Relaxed structures: KLiMgSe2

In KLiMgSe2, every Mg atom was replaced by Zn, Cd or Hg. Each began in the structure of KLiMgSe2, and the atoms and the lattice relaxed within its symmetry.

KLiMgSe2 (I-4m2), relaxed in PBEsol (VASP):
{"group": "I-4m2", "cell": {"a": 4.223, "c": 13.758}, "sites": [["K", "2a", 0, 0, 0], ["Li", "2c", 0, 0.5, 0.25], ["Mg", "2d", 0, 0.5, 0.75], ["Se", "4e", 0, 0, 0.357]]}

KLiZnSe2 (I-4m2), relaxed in PBEsol (VASP):
{"group": "I-4m2", "cell": {"a": 4.07, "c": 13.643}, "sites": [["K", "2a", 0, 0, 0], ["Li", "2c", 0, 0.5, 0.25], ["Se", "4e", 0, 0, 0.3569], ["Zn", "2d", 0, 0.5, 0.75]]}

KLiCdSe2 (I-4m2), relaxed in PBEsol (VASP):
{"group": "I-4m2", "cell": {"a": 4.251, "c": 13.916}, "sites": [["Cd", "2d", 0, 0.5, 0.75], ["K", "2a", 0, 0, 0], ["Li", "2c", 0, 0.5, 0.25], ["Se", "4e", 0, 0, 0.3635]]}

KLiHgSe2 (I-4m2), relaxed in PBEsol (VASP):
{"group": "I-4m2", "cell": {"a": 4.259, "c": 13.859}, "sites": [["Hg", "2d", 0, 0.5, 0.75], ["K", "2a", 0, 0, 0], ["Li", "2c", 0, 0.5, 0.25], ["Se", "4e", 0, 0, 0.367]]}

KLiCdSe2 (I-4m2), held on the lattice of KLiMgSe2, relaxed in r2SCAN (VASP):
{"group": "I-4m2", "cell": {"a": 4.246, "c": 13.891}, "sites": [["Cd", "2d", 0, 0.5, 0.75], ["K", "2a", 0, 0, 0], ["Li", "2c", 0, 0.5, 0.25], ["Se", "4e", 0, 0, 0.3637]]}

KLiCdSe2 (I-4m2), held on the lattice of KLiMgSe2, relaxed in PBEsol (VASP):
{"group": "I-4m2", "cell": {"a": 4.223, "c": 13.758}, "sites": [["Cd", "2d", 0, 0.5, 0.75], ["K", "2a", 0, 0, 0], ["Li", "2c", 0, 0.5, 0.25], ["Se", "4e", 0, 0, 0.3651]]}
